Relaxed crystal structures

CsAl(CO3)2 (R-3m), relaxed in HSE06:
{"group": "R-3m", "cell": {"a": 4.848, "c": 19.482}, "sites": [["Cs", "3a", 0, 0, 0], ["Al", "3b", 0, 0, 0.5], ["C", "6c", 0, 0, 0.2213], ["O", "18h", 0.1517, 0.8483, 0.2241]]}

CsAl(CO3)2 (R-3), relaxed in HSE06:
{"group": "R-3", "cell": {"a": 4.725, "c": 20.484}, "sites": [["Cs", "3a", 0, 0, 0], ["Al", "3b", 0, 0, 0.5], ["C", "6c", 0, 0, 0.218], ["O", "18f", 0.228, 0.9296, 0.2202]]}

CsY(CO3)2 (R-3m), relaxed in HSE06:
{"group": "R-3m", "cell": {"a": 5.359, "c": 19.561}, "sites": [["Cs", "3a", 0, 0, 0], ["Y", "3b", 0, 0, 0.5], ["C", "6c", 0, 0, 0.2325], ["O", "18h", 0.1376, 0.8624, 0.2334]]}

CsLu(CO3)2 (R-3m), relaxed in HSE06:
{"group": "R-3m", "cell": {"a": 5.301, "c": 19.546}, "sites": [["Cs", "3a", 0, 0, 0], ["Lu", "3b", 0, 0, 0.5], ["C", "6c", 0, 0, 0.2314], ["O", "18h", 0.139, 0.861, 0.2325]]}

CsTa(BO3)2 (R-3m), relaxed in HSE06:
{"group": "R-3m", "cell": {"a": 5.141, "c": 19.147}, "sites": [["Cs", "3a", 0, 0, 0], ["Ta", "3b", 0, 0, 0.5], ["B", "6c", 0, 0, 0.2249], ["O", "18h", 0.1534, 0.8466, 0.2264]]}

CsSb(BO3)2 (R-3), relaxed in HSE06:
{"group": "R-3", "cell": {"a": 4.917, "c": 20.83}, "sites": [["Cs", "3a", 0, 0, 0], ["Sb", "3b", 0, 0, 0.5], ["B", "6c", 0, 0, 0.2178], ["O", "18f", 0.2421, 0.9374, 0.2215]]}

CsIn(CO3)2 (R-3), relaxed in HSE06:
{"group": "R-3", "cell": {"a": 5.016, "c": 21.078}, "sites": [["Cs", "3a", 0, 0, 0], ["In", "3b", 0, 0, 0.5], ["C", "6c", 0, 0, 0.2236], ["O", "18f", 0.2294, 0.9547, 0.2254]]}

CsBrO3 (R3m), relaxed in HSE06:
{"group": "R3m", "cell": {"a": 6.577, "c": 8.532}, "sites": [["Cs", "3a", 0, 0, 0.48], ["Br", "3a", 0, 0, 0.0073], ["O", "9b", 0.868, 0.132, 0.0859]]}

CsLu(CO3)2 (I-4m2), relaxed in HSE06:
{"group": "I-4m2", "cell": {"a": 4.863, "c": 14.494}, "sites": [["Lu", "2a", 0, 0, 0], ["Cs", "2c", 0, 0.5, 0.25], ["C", "4f", 0, 0.5, 0.9144], ["O", "4f", 0, 0.5, 0.0048], ["O", "8i", 0.2702, 0, 0.1264]]}

CsLu(CO3)2 (P-4m2), relaxed in HSE06:
{"group": "P-4m2", "cell": {"a": 4.896, "c": 7.492}, "sites": [["Lu", "1a", 0, 0, 0], ["Cs", "1c", 0.5, 0.5, 0.5], ["C", "2g", 0, 0.5, 0.8386], ["O", "2g", 0, 0.5, 0.0125], ["O", "4j", 0.273, 0, 0.2425]]}
